Relaxed structures from a DFT study of interstitial H near the interface of Si3N4 on the polar faces of Al0.25Ga0.75N

They can include metastable forms and reference structures, such as a clean host or a free molecule. Learned potentials proposed many of the starting structures, and made any amorphous part.

A periodic cell (Al20Ga55H22N146Si50, charge +1), relaxed in r2SCAN:
293
Lattice="11.4786 0 0 -0.4415 11.4701 0 -0.3003 -0.2072 23.7841" pbc="T T T"
H 7.257 10.323 0.02
N 10.191 1.203 0.474
N 0.037 6.633 0.541
N 9.17 4.41 0.681
N 6.984 1.985 0.783
N 3.827 2.718 0.834
N 0.744 3.524 0.839
N 6.084 5.03 0.767
N 2.119 8.902 0.836
N 10.556 9.684 0.817
N 4.299 11.083 0.776
N 1.629 0.421 0.947
N 3.095 5.808 0.949
N 8.297 7.373 0.919
N 5.237 8.046 0.908
N 7.46 10.426 1.004
Ga 8.737 2.501 1.236
Ga 10.134 7.86 1.325
Al 9.242 10.972 1.304
Ga 6.529 0.283 1.419
Ga 3.354 0.897 1.432
Al 0.397 1.682 1.351
Ga 5.682 3.193 1.393
Ga 10.947 4.875 1.396
Ga 7.83 5.574 1.441
Al 4.758 6.273 1.444
Ga 1.785 7.053 1.369
Al 0.833 10.191 1.405
Ga 2.572 4.099 1.452
Ga 6.98 8.636 1.538
Ga 3.894 9.334 1.489
N 9.22 10.943 3.227
N 0.35 1.76 3.27
N 8.782 2.52 3.251
N 10.957 4.85 3.311
N 10.094 7.847 3.291
N 0.853 10.08 3.319
N 6.519 0.212 3.369
N 3.483 0.959 3.381
N 5.653 3.325 3.354
N 2.567 4.059 3.403
N 7.818 5.551 3.369
N 4.817 6.333 3.369
N 1.727 7.117 3.37
N 3.888 9.325 3.417
N 6.94 8.618 3.451
Ga 1.676 0.45 3.908
Ga 10.089 1.248 3.934
Ga 6.99 2.019 3.921
Ga 9.195 4.29 3.943
Al 3.033 5.833 3.914
Ga 10.539 9.655 3.918
Ga 3.894 2.758 3.979
Ga 0.796 3.523 3.96
Al 6.078 5.06 3.965
Ga -0.04 6.613 3.983
Ga 8.325 7.347 3.968
Al 5.205 8.082 4.003
Al 2.128 8.861 3.988
Ga 7.449 10.442 3.955
Ga 4.336 11.148 4.025
N 2.988 5.849 5.847
N 1.684 0.467 5.888
N 10.088 1.235 5.893
N 6.979 1.964 5.899
N 3.885 2.755 5.927
N 0.763 3.551 5.921
N 9.243 4.305 5.9
N 6.094 5.046 5.855
N -0.04 6.563 5.942
N 8.325 7.367 5.918
N 5.178 8.134 5.888
N 2.154 8.858 5.895
N 10.528 9.66 5.876
N 7.415 10.466 5.915
N 4.361 11.134 5.983
Al 6.538 0.221 6.52
Ga 0.377 1.744 6.549
Ga 8.752 2.504 6.504
Ga 5.658 3.261 6.523
Ga 2.559 4.055 6.513
Al 10.972 4.808 6.519
Ga 7.86 5.554 6.476
Ga 4.762 6.322 6.505
Al 1.712 7.101 6.482
Ga 10.112 7.883 6.511
Ga 6.958 8.659 6.471
Al 3.881 9.373 6.514
Ga 0.824 10.153 6.538
Ga 9.204 10.925 6.529
Ga 3.444 0.968 6.552
N 6.53 0.221 8.432
N 10.975 4.802 8.426
N 7.809 5.563 8.427
N 1.714 7.103 8.379
N 6.919 8.649 8.435
N 3.911 9.333 8.41
N 3.416 1.004 8.52
N 0.41 1.707 8.528
N 8.747 2.511 8.455
N 5.62 3.286 8.488
N 2.599 4.011 8.481
N 4.815 6.319 8.473
N 10.09 7.923 8.47
N 0.838 10.198 8.52
N 9.205 10.924 8.489
Ga 8.274 7.39 8.89
Ga 9.182 4.316 9.023
Al 6.088 5.032 9.037
Ga -0.047 6.615 9.016
Al 5.203 8.093 9.011
Ga 10.082 1.246 9.101
Ga 6.97 2.003 9.084
Al 3.886 2.759 9.092
Ga 0.831 3.523 9.126
Ga 3.007 5.816 9.079
Ga 2.144 8.865 9.104
Ga 7.424 10.425 9.066
Ga 4.302 11.139 9.055
Al 1.713 0.462 9.161
Ga 10.554 9.709 9.176
H 9.145 6.596 10.658
N 6.082 4.98 10.94
N 8.424 7.295 10.88
N 5.228 8.075 10.907
N 10.062 1.307 11.048
N 3.884 2.761 10.995
N 9.165 4.338 10.963
N 2.947 5.842 11.031
N -0.039 6.663 10.955
N 7.452 10.384 11.039
N 4.268 11.044 11
N 1.692 0.468 11.089
N 7.036 1.973 11.061
N 0.803 3.505 11.132
N 2.182 8.808 11.077
N 10.578 9.809 11.214
Ga 10.961 4.869 11.543
Ga 6.466 0.16 11.588
Al 8.782 2.581 11.578
Ga 5.641 3.195 11.634
Ga 4.751 6.265 11.557
Ga 6.945 8.625 11.581
Al 3.929 9.267 11.601
Ga 3.478 0.969 11.707
Al 0.349 1.713 11.652
Ga 7.744 5.513 11.682
Al 1.669 7.074 11.676
Ga 10.218 8.01 11.688
Ga 2.592 4.056 11.786
Ga 9.133 11.053 11.777
Ga 0.981 10.15 11.878
H 0.221 1.498 13.226
H 3.735 1.117 13.284
N 6.104 -0.004 13.418
N 8.945 2.946 13.385
N 5.014 6.096 13.445
N 6.993 8.244 13.42
N 10.799 5.199 13.465
N 8.08 5.76 13.53
N 1.393 7.156 13.546
N 10.001 7.816 13.527
N 4.068 8.686 13.544
N 5.572 3.131 13.719
N 2.948 4.275 13.655
N 9.03 -0.006 13.801
N 1.586 9.835 13.811
H 6.545 3.377 13.937
H -0.011 4.527 13.884
H 4.275 9.618 13.943
Si 9.164 4.553 13.958
Si 8.403 7.408 14.027
Si 5.487 7.603 14.043
Si -0.198 6.829 14.143
Si 4.551 4.645 14.213
H 0.447 2.64 14.303
Si 2.39 8.345 14.317
Si 5.6 1.331 14.448
H 9.332 10.973 14.358
Si 6.964 11.186 14.49
Si 8.843 1.723 14.571
N 0.551 3.386 15.003
N 7.262 1.384 15.138
Si 2.173 3.895 15.124
Si 0.9 10.601 15.11
N 1.526 0.803 15.373
N 10.673 10.64 15.529
N 9.208 4.308 15.62
N 3.375 2.735 15.702
N 5.695 7.655 15.746
N 8.464 7.853 15.72
N 4.659 0.457 15.765
N 10.1 1.829 15.768
N 6.594 10.171 15.783
N 4.711 4.834 15.94
N -0.381 6.784 15.881
Si 10.625 3.447 16.043
N 2.813 8.043 15.998
Si -0.099 0.799 16.14
Si 3.023 1.176 16.143
H 9.043 5.097 16.232
N 1.95 5.253 16.244
Si 7.038 8.587 16.307
Si 4.374 7.925 16.746
N 1.286 10.013 16.746
Si 4.541 3.342 16.84
Si 9.807 7.58 16.762
Si 5.271 10.861 16.781
H 6.432 2.069 16.931
Si 0.504 5.743 17.02
Si 3.445 5.393 17.053
Si -0.365 10.191 17.154
N 4.248 9.57 17.381
N 11.083 4.202 17.479
Si 2.511 9.161 17.457
N 5.698 2.364 17.58
H 6.814 6.04 17.695
N 2.592 1.352 17.788
N 10.299 8.912 17.797
N -0.144 0.309 17.861
N 9.399 6.426 17.947
N 4.059 6.7 17.948
N 6.851 0.118 18.03
N 3.492 4.003 18.05
N 7.082 8.764 18.013
H 2.039 0.614 18.197
N 0.607 6.744 18.448
H 8.737 2.138 18.524
Si 7.927 5.986 18.656
Si 7.371 10.359 18.741
Si 2.67 2.732 18.794
Si 10.063 3.881 18.919
Si 5.912 1.276 19.013
N 9.646 2.201 18.977
N 8.357 4.423 19.202
Si 10.568 6.508 19.234
N 2.108 8.848 19.19
Si 10.362 0.68 19.28
N 8.978 10.668 19.361
Si 10.109 9.294 19.503
Si 6.5 8.122 19.58
Si 4.276 6.276 19.678
N 4.976 -0.066 19.81
N 1.298 3.027 19.825
Si 1.607 7.267 19.801
N 10.931 4.975 19.939
N 3.815 2.3 19.974
N 5.425 4.901 20.017
N 2.567 5.859 20.13
N 7.498 6.859 20.106
N 4.891 7.922 20.126
N 6.4 2.474 20.233
N 9.899 7.768 20.175
N 6.639 9.752 20.178
Si 7.11 4.042 20.299
N 2.14 0.32 20.363
Si 1.717 10.064 20.436
Si 1.128 4.652 20.475
N -0.028 9.887 20.453
Si 4.894 3.37 20.613
Si 3.773 0.741 20.651
Si 4.779 9.736 20.661
Si 1.125 1.595 20.911
N 10.985 0.934 20.999
H -0.388 10.7 20.971
Si 8.694 7.373 21.329
N 0.706 7.369 21.418
H 0.166 8.234 21.377
N 3.135 9.878 21.532
Si 7.259 10.094 21.777
N 8.364 0.284 22.012
N 7.344 4.322 22.037
N 0.776 4.83 22.188
N 9.546 6.029 22.219
N 8.206 8.747 22.181
H 7.558 0.832 22.335
N 4.069 0.944 22.33
N 4.503 3.65 22.267
N 5.528 10.148 22.265
Si 9.803 1.258 22.372
N 1.663 2.295 22.397
N 10.104 3.037 22.378
H 5.468 6.145 22.393
Si -0.163 6.242 22.503
Si 8.954 4.406 22.689
Si 5.76 4.754 22.796
Si 4.046 10.83 22.811
Si 3.419 2.415 22.897
Si 0.366 3.35 22.898
H 1.894 8.674 23.598
H 10.201 9.451 23.576
H 7.939 7.327 23.691
H 4.968 7.898 23.671

A periodic cell (Al20Ga55H22N146Si50, charge -1), relaxed in r2SCAN:
293
Lattice="11.4786 0 0 -0.4415 11.4701 0 -0.3003 -0.2072 23.7841" pbc="T T T"
H 7.264 10.314 0.013
N 10.198 1.205 0.464
N 0.044 6.638 0.534
N 9.173 4.415 0.673
N 6.987 1.985 0.768
N 3.832 2.722 0.828
N 0.75 3.527 0.831
N 6.091 5.033 0.763
N 2.129 8.903 0.826
N 10.563 9.687 0.803
N 4.305 11.084 0.772
N 1.638 0.42 0.927
N 3.106 5.811 0.92
N 8.302 7.378 0.909
N 5.246 8.046 0.906
N 7.468 10.426 0.995
Ga 8.737 2.504 1.239
Al 0.407 1.682 1.346
Ga 10.138 7.866 1.325
Al 9.249 10.971 1.304
Ga 6.538 0.283 1.421
Ga 3.36 0.9 1.432
Ga 5.688 3.193 1.396
Ga 10.951 4.878 1.394
Ga 7.835 5.581 1.442
Al 4.762 6.273 1.449
Ga 1.798 7.053 1.367
Al 0.841 10.191 1.399
Ga 2.582 4.107 1.451
Ga 6.988 8.637 1.545
Ga 3.903 9.334 1.492
N 8.786 2.52 3.236
N 9.227 10.941 3.217
N 0.36 1.757 3.254
N 5.658 3.328 3.348
N 10.963 4.855 3.298
N 10.099 7.853 3.279
N 0.861 10.074 3.305
N 6.529 0.207 3.361
N 3.496 0.961 3.37
N 2.576 4.064 3.391
N 7.821 5.555 3.358
N 4.821 6.332 3.368
N 1.743 7.116 3.356
N 6.948 8.617 3.449
N 3.899 9.324 3.413
Ga 1.69 0.443 3.906
Ga 10.096 1.247 3.93
Ga 6.99 2.017 3.927
Ga 9.198 4.293 3.942
Al 3.04 5.83 3.935
Ga 10.547 9.659 3.93
Ga 3.897 2.761 3.992
Ga 0.804 3.523 3.957
Al 6.087 5.061 3.978
Ga -0.031 6.624 3.975
Ga 8.333 7.346 3.982
Al 5.217 8.081 4.017
Al 2.138 8.859 3.991
Ga 7.459 10.44 3.974
Ga 4.345 11.148 4.032
N 1.708 0.45 5.859
N 10.093 1.236 5.869
N 6.969 1.958 5.882
N 3.882 2.756 5.929
N 0.765 3.55 5.897
N 9.247 4.306 5.876
N 6.107 5.045 5.859
N 2.995 5.84 5.853
N -0.027 6.586 5.909
N 8.337 7.361 5.913
N 5.194 8.129 5.893
N 2.169 8.854 5.889
N 10.534 9.666 5.877
N 7.427 10.46 5.921
N 4.371 11.128 5.978
Al 6.547 0.215 6.532
Ga 0.395 1.728 6.53
Ga 8.748 2.504 6.495
Ga 5.659 3.262 6.54
Al 10.978 4.829 6.492
Ga 7.88 5.552 6.52
Ga 4.771 6.317 6.528
Al 1.721 7.099 6.492
Ga 10.114 7.886 6.535
Ga 6.981 8.647 6.514
Al 3.896 9.366 6.526
Ga 0.835 10.148 6.549
Ga 3.453 0.964 6.564
Ga 2.544 4.047 6.554
Ga 9.216 10.94 6.565
N 10.988 4.891 8.346
N 6.533 0.208 8.433
N 0.484 1.623 8.445
N 8.687 2.497 8.405
N 7.839 5.541 8.448
N 1.736 7.102 8.379
N 3.928 9.327 8.414
N 3.441 0.992 8.524
N 5.603 3.29 8.494
N 2.555 3.992 8.507
N 4.822 6.311 8.482
N 10.1 7.942 8.473
N 6.951 8.63 8.454
N 0.86 10.173 8.519
N 9.221 10.966 8.509
Ga -0.041 6.63 9.016
Ga 8.319 7.349 9.018
Al 5.226 8.087 9.031
Ga 10.129 1.356 9.143
Ga 6.96 2 9.081
Al 3.867 2.763 9.108
Ga 9.264 4.263 9.056
Al 6.114 5.031 9.054
Ga 3.001 5.792 9.095
Ga 2.162 8.85 9.113
Ga 7.448 10.424 9.085
Ga 4.319 11.13 9.068
Al 1.736 0.437 9.153
Ga 0.698 3.474 9.166
Ga 10.553 9.724 9.185
H 10.586 3.036 9.744
N -0.018 6.636 10.948
N 8.338 7.39 10.931
N 5.21 8.09 10.92
N 3.908 2.765 11.011
N 9.156 4.349 10.999
N 6.117 5.009 10.951
N 2.967 5.847 11.046
N 4.266 11.05 11.012
N 1.69 0.454 11.092
N 10.062 1.253 11.116
N 7.043 1.984 11.062
N 2.181 8.805 11.085
N 7.426 10.41 11.05
N 0.864 3.502 11.224
N 10.563 9.742 11.209
Ga 10.966 4.849 11.529
Ga 6.47 0.173 11.59
Al 8.798 2.582 11.585
Ga 5.675 3.232 11.622
Ga 7.844 5.635 11.598
Ga 4.777 6.277 11.556
Ga 10.1 7.893 11.596
Ga 6.981 8.603 11.562
Al 3.928 9.27 11.605
Ga 3.476 0.973 11.708
Al 0.351 1.709 11.682
Al 1.665 7.067 11.674
Ga 2.616 4.063 11.805
Ga 9.131 11.004 11.762
Ga 0.94 10.12 11.856
H 3.741 1.133 13.294
H 0.25 1.474 13.262
N 6.094 0.014 13.426
N 8.933 2.949 13.402
N 10.784 5.213 13.463
N 8.061 5.785 13.524
N 5.014 6.12 13.46
N 9.99 7.827 13.498
N 6.979 8.3 13.458
N 1.392 7.154 13.553
N 4.057 8.699 13.562
N 5.582 3.15 13.734
N 2.972 4.292 13.678
N 9.011 -0.005 13.832
N 1.575 9.835 13.821
H 6.559 3.39 13.941
H -0.021 4.546 13.87
Si 9.139 4.574 13.938
Si 8.394 7.427 14.01
Si 5.491 7.629 14.044
H 4.258 9.636 13.951
Si -0.218 6.847 14.115
Si 4.572 4.667 14.22
H 0.45 2.656 14.291
Si 2.381 8.348 14.315
Si 5.598 1.351 14.443
H 9.311 10.968 14.377
Si 6.95 11.189 14.495
Si 8.833 1.721 14.574
N 0.558 3.391 15.006
Si 2.179 3.905 15.122
Si 0.898 10.609 15.112
N 7.25 1.39 15.158
N 1.528 0.81 15.389
N 10.673 10.654 15.541
N 9.204 4.329 15.61
N 3.372 2.744 15.72
N 8.467 7.874 15.72
N 4.654 0.467 15.777
N 10.093 1.842 15.779
N 5.689 7.66 15.761
N 6.579 10.182 15.798
N -0.381 6.803 15.874
Si 10.618 3.465 16.024
N 4.72 4.843 15.957
N 2.807 8.052 16.011
Si -0.1 0.816 16.137
Si 3.025 1.182 16.15
H 9.056 5.128 16.21
N 1.953 5.258 16.255
Si 7.034 8.596 16.298
Si 4.543 3.351 16.844
Si 9.807 7.595 16.751
Si 4.37 7.935 16.75
N 1.286 10.029 16.758
Si 5.263 10.869 16.781
H 6.421 2.065 16.922
Si 0.501 5.76 17.005
Si 3.448 5.399 17.057
Si -0.363 10.207 17.158
N 4.244 9.579 17.396
N 11.075 4.216 17.469
Si 2.508 9.168 17.454
N 5.701 2.371 17.585
H 6.81 6.054 17.693
N 2.597 1.356 17.799
N 10.303 8.924 17.801
N -0.144 0.323 17.869
N 9.398 6.444 17.945
N 6.856 0.126 18.037
N 4.054 6.709 17.957
N 7.085 8.772 18.014
N 3.497 4.011 18.062
H 2.029 0.624 18.198
N 0.607 6.752 18.447
H 8.76 2.141 18.474
Si 7.928 5.999 18.648
Si 7.373 10.364 18.738
Si 2.669 2.74 18.794
Si 10.061 3.892 18.904
Si 5.923 1.283 19.01
N 9.639 2.211 18.981
N 8.353 4.434 19.194
Si 10.567 6.518 19.226
N 2.106 8.853 19.195
Si 10.36 0.691 19.279
N 8.978 10.677 19.367
Si 10.111 9.303 19.501
Si 6.501 8.131 19.575
Si 4.273 6.285 19.676
N 4.979 -0.052 19.812
N 1.29 3.033 19.82
Si 1.605 7.273 19.798
N 10.925 4.983 19.933
N 3.8 2.316 19.992
N 5.425 4.912 20.019
N 2.564 5.865 20.133
N 7.499 6.868 20.104
N 4.894 7.93 20.13
N 6.396 2.486 20.232
N 9.902 7.777 20.175
N 6.638 9.76 20.176
Si 7.109 4.053 20.293
N 2.14 0.324 20.368
Si 1.718 10.069 20.438
Si 1.121 4.659 20.468
N -0.028 9.894 20.46
Si 4.892 3.38 20.612
Si 3.773 0.752 20.652
Si 4.782 9.745 20.658
Si 1.125 1.603 20.907
N 10.985 0.942 20.998
H -0.387 10.71 20.973
Si 8.696 7.38 21.324
N 0.707 7.375 21.418
H 0.166 8.24 21.378
N 3.138 9.884 21.531
Si 7.261 10.103 21.773
N 8.365 0.292 22.011
N 7.348 4.33 22.032
N 0.772 4.835 22.181
N 9.547 6.036 22.215
N 8.208 8.755 22.173
N 4.072 0.949 22.33
N 4.508 3.657 22.268
N 5.531 10.156 22.261
H 7.563 0.833 22.358
Si 9.805 1.264 22.375
N 1.667 2.305 22.391
N 10.107 3.044 22.372
H 5.475 6.149 22.391
Si -0.162 6.249 22.503
Si 8.957 4.412 22.687
Si 5.764 4.759 22.797
Si 4.049 10.835 22.811
Si 3.423 2.421 22.895
Si 0.369 3.357 22.895
H 1.909 8.675 23.589
H 10.208 9.455 23.564
H 7.941 7.333 23.683
H 4.976 7.896 23.669

A periodic cell (Al20Ga55H22N146Si50, charge -1), relaxed in r2SCAN:
293
Lattice="11.4786 0 0 -0.4415 11.4701 0 -0.3003 -0.2072 23.7841" pbc="T T T"
H 7.276 10.314 0.015
N 10.193 1.199 0.467
N 0.037 6.633 0.531
N 9.167 4.408 0.672
N 6.986 1.977 0.761
N 3.828 2.714 0.827
N 0.745 3.521 0.83
N 6.086 5.028 0.757
N 2.122 8.902 0.828
N 10.558 9.683 0.81
N 4.3 11.079 0.771
N 1.631 0.416 0.919
N 3.099 5.808 0.918
N 8.298 7.374 0.907
N 5.242 8.043 0.898
N 7.466 10.422 1.001
Ga 8.735 2.495 1.237
Al 0.402 1.677 1.347
Ga 10.134 7.861 1.326
Al 9.247 10.968 1.315
Ga 6.534 0.278 1.42
Ga 3.35 0.891 1.43
Ga 5.688 3.187 1.388
Ga 2.577 4.102 1.446
Ga 10.946 4.872 1.391
Ga 7.829 5.577 1.437
Al 4.758 6.27 1.44
Ga 1.79 7.051 1.363
Al 0.835 10.191 1.405
Ga 6.982 8.632 1.543
Ga 3.899 9.329 1.489
N 8.786 2.507 3.235
N 9.225 10.938 3.228
N 0.355 1.752 3.256
N 5.665 3.321 3.339
N 10.956 4.846 3.295
N 10.097 7.846 3.279
N 0.856 10.081 3.311
N 6.524 0.205 3.362
N 3.485 0.948 3.369
N 2.575 4.057 3.386
N 7.815 5.552 3.353
N 4.819 6.329 3.355
N 1.733 7.116 3.351
N 6.944 8.612 3.447
N 3.896 9.318 3.409
Ga 1.679 0.449 3.928
Ga 10.099 1.243 3.945
Ga 6.995 2.011 3.931
Ga 9.187 4.284 3.932
Al 3.037 5.831 3.919
Ga 10.545 9.648 3.934
Ga 3.904 2.749 3.969
Ga 0.801 3.517 3.954
Al 6.079 5.058 3.97
Ga -0.037 6.612 3.978
Ga 8.331 7.342 3.979
Al 5.211 8.074 4.015
Al 2.133 8.861 3.986
Ga 7.453 10.433 3.972
Ga 4.34 11.142 4.031
N 2.991 5.847 5.828
N 1.687 0.47 5.893
N 10.102 1.231 5.894
N 6.986 1.951 5.894
N 3.906 2.736 5.895
N 0.77 3.551 5.894
N 9.224 4.293 5.863
N 6.092 5.043 5.851
N -0.035 6.561 5.914
N 8.336 7.358 5.91
N 5.187 8.124 5.891
N 2.162 8.866 5.877
N 10.535 9.648 5.881
N 7.423 10.453 5.919
N 4.37 11.125 5.977
Al 6.546 0.209 6.532
Ga 8.759 2.498 6.512
Ga 5.666 3.256 6.532
Ga 2.578 4.042 6.497
Al 10.954 4.801 6.486
Ga 7.861 5.555 6.498
Ga 4.753 6.313 6.541
Al 1.715 7.105 6.476
Ga 6.974 8.637 6.511
Al 3.89 9.362 6.524
Ga 9.215 10.918 6.549
Ga 3.454 0.964 6.562
Ga 0.388 1.763 6.587
Ga 10.12 7.864 6.552
Ga 0.83 10.153 6.555
N 10.884 4.781 8.334
N 1.727 7.151 8.338
N 6.537 0.207 8.434
N 2.683 3.948 8.406
N 7.795 5.558 8.43
N 3.926 9.33 8.412
N 3.432 0.985 8.523
N 8.748 2.489 8.45
N 5.648 3.272 8.488
N 4.792 6.307 8.49
N 10.121 7.893 8.487
N 6.942 8.62 8.451
N 0.842 10.216 8.525
N 9.218 10.92 8.497
N 0.43 1.752 8.55
Ga 9.169 4.309 9.015
Al 6.08 5.036 9.049
Ga 8.325 7.355 9.016
Al 5.21 8.073 9.031
Ga 10.11 1.254 9.11
Ga 6.986 1.988 9.092
Al 3.915 2.741 9.088
Ga 2.911 5.771 9.124
Ga 0.01 6.523 9.055
Ga 2.148 8.867 9.102
Ga 7.433 10.404 9.081
Ga 4.311 11.124 9.065
Al 1.712 0.484 9.174
Ga 0.871 3.659 9.177
Ga 10.562 9.679 9.186
H 1.225 5.239 9.749
N 9.201 4.316 10.948
N 6.136 5 10.947
N 8.333 7.387 10.929
N 5.213 8.092 10.921
N 3.902 2.766 10.998
N -0.055 6.682 10.995
N 7.429 10.411 11.045
N 4.262 11.047 11.009
N 1.694 0.451 11.109
N 10.061 1.295 11.056
N 7.039 1.979 11.069
N 3.003 5.856 11.092
N 2.176 8.805 11.08
N 10.553 9.766 11.214
N 0.804 3.436 11.252
Ga 10.987 4.868 11.53
Ga 6.465 0.165 11.588
Al 8.79 2.585 11.575
Ga 5.668 3.233 11.623
Ga 7.869 5.62 11.576
Ga 4.8 6.275 11.567
Ga 10.083 7.918 11.615
Ga 6.978 8.6 11.564
Al 3.923 9.263 11.602
Ga 3.481 0.975 11.703
Al 0.338 1.67 11.7
Al 1.663 7.067 11.68
Ga 9.127 11.031 11.746
Ga 2.59 4.062 11.795
Ga 0.941 10.115 11.86
H 3.782 1.148 13.295
H 0.164 1.36 13.265
N 6.087 -0.007 13.421
N 8.939 2.948 13.389
N 10.783 5.212 13.466
N 8.072 5.777 13.5
N 5.029 6.107 13.471
N 9.982 7.837 13.516
N 6.975 8.293 13.46
N 1.387 7.154 13.561
N 4.052 8.688 13.563
N 5.574 3.143 13.728
N 2.961 4.277 13.673
N 9.009 -0.001 13.807
N 1.575 9.834 13.822
H 6.548 3.385 13.944
H -0.02 4.546 13.871
Si 9.144 4.571 13.934
H 4.256 9.626 13.948
Si 8.388 7.42 14.01
Si 5.487 7.62 14.049
Si -0.224 6.85 14.116
Si 4.561 4.657 14.217
H 0.437 2.637 14.296
Si 2.377 8.344 14.318
H 9.312 10.973 14.347
Si 5.579 1.336 14.427
Si 6.947 11.183 14.486
Si 8.825 1.72 14.562
N 0.548 3.377 15.002
N 7.242 1.385 15.139
Si 2.17 3.894 15.12
Si 0.889 10.603 15.11
N 1.519 0.804 15.386
N 10.663 10.646 15.537
N 9.193 4.32 15.605
N 3.363 2.733 15.718
N 8.454 7.854 15.724
N 4.647 0.456 15.773
N 10.081 1.835 15.775
N 5.681 7.657 15.764
N 6.582 10.178 15.795
N -0.389 6.796 15.875
Si 10.608 3.455 16.022
N 4.709 4.833 15.954
N 2.8 8.046 16.015
Si -0.111 0.808 16.133
Si 3.017 1.172 16.149
H 9.043 5.118 16.207
N 1.943 5.247 16.252
Si 7.028 8.589 16.299
Si 4.534 3.342 16.841
Si 9.799 7.585 16.751
Si 4.363 7.928 16.753
N 1.277 10.023 16.757
Si 5.259 10.863 16.777
H 6.411 2.056 16.917
Si 0.493 5.752 17.004
Si 3.439 5.391 17.054
Si -0.373 10.199 17.155
N 4.238 9.575 17.396
N 11.066 4.207 17.466
Si 2.502 9.164 17.453
N 5.692 2.361 17.581
H 6.804 6.047 17.692
N 2.59 1.346 17.799
N 10.294 8.917 17.799
N -0.154 0.316 17.864
N 9.393 6.435 17.946
N 6.851 0.12 18.035
N 4.047 6.699 17.956
N 7.078 8.766 18.014
N 3.489 4.003 18.06
H 2.021 0.615 18.197
N 0.6 6.743 18.446
H 8.753 2.133 18.472
Si 7.921 5.992 18.648
Si 7.366 10.358 18.738
Si 2.662 2.731 18.793
Si 10.054 3.885 18.902
Si 5.916 1.276 19.008
N 9.632 2.204 18.981
N 8.346 4.426 19.192
Si 10.561 6.51 19.227
N 2.1 8.846 19.194
Si 10.354 0.684 19.277
N 8.971 10.67 19.367
Si 10.105 9.295 19.5
Si 6.495 8.124 19.575
Si 4.267 6.276 19.675
N 4.973 -0.06 19.811
N 1.283 3.025 19.818
Si 1.599 7.265 19.796
N 10.919 4.974 19.931
N 3.794 2.307 19.989
N 5.419 4.904 20.017
N 2.558 5.857 20.132
N 7.492 6.861 20.103
N 4.888 7.922 20.129
N 6.389 2.477 20.229
N 9.896 7.77 20.174
N 6.632 9.754 20.175
Si 7.103 4.044 20.291
N 2.134 0.317 20.367
Si 1.712 10.062 20.437
Si 1.115 4.651 20.467
N -0.034 9.887 20.458
Si 4.885 3.372 20.609
Si 3.767 0.744 20.65
Si 4.775 9.738 20.657
Si 1.119 1.595 20.907
N 10.979 0.935 20.997
H -0.393 10.703 20.971
Si 8.689 7.372 21.323
N 0.7 7.368 21.416
H 0.16 8.232 21.376
N 3.132 9.877 21.531
Si 7.254 10.095 21.773
N 8.359 0.284 22.014
N 7.342 4.322 22.029
N 0.766 4.828 22.179
N 9.54 6.028 22.213
N 8.201 8.747 22.173
N 4.066 0.942 22.328
N 4.502 3.65 22.265
N 5.524 10.148 22.261
H 7.559 0.823 22.367
Si 9.8 1.256 22.375
N 1.662 2.298 22.389
N 10.101 3.036 22.372
H 5.469 6.142 22.385
Si -0.168 6.242 22.501
Si 8.951 4.404 22.685
Si 5.759 4.753 22.792
Si 4.044 10.829 22.81
Si 3.417 2.414 22.894
Si 0.363 3.349 22.893
H 1.898 8.678 23.591
H 10.204 9.456 23.57
H 7.938 7.331 23.682
H 4.974 7.898 23.662
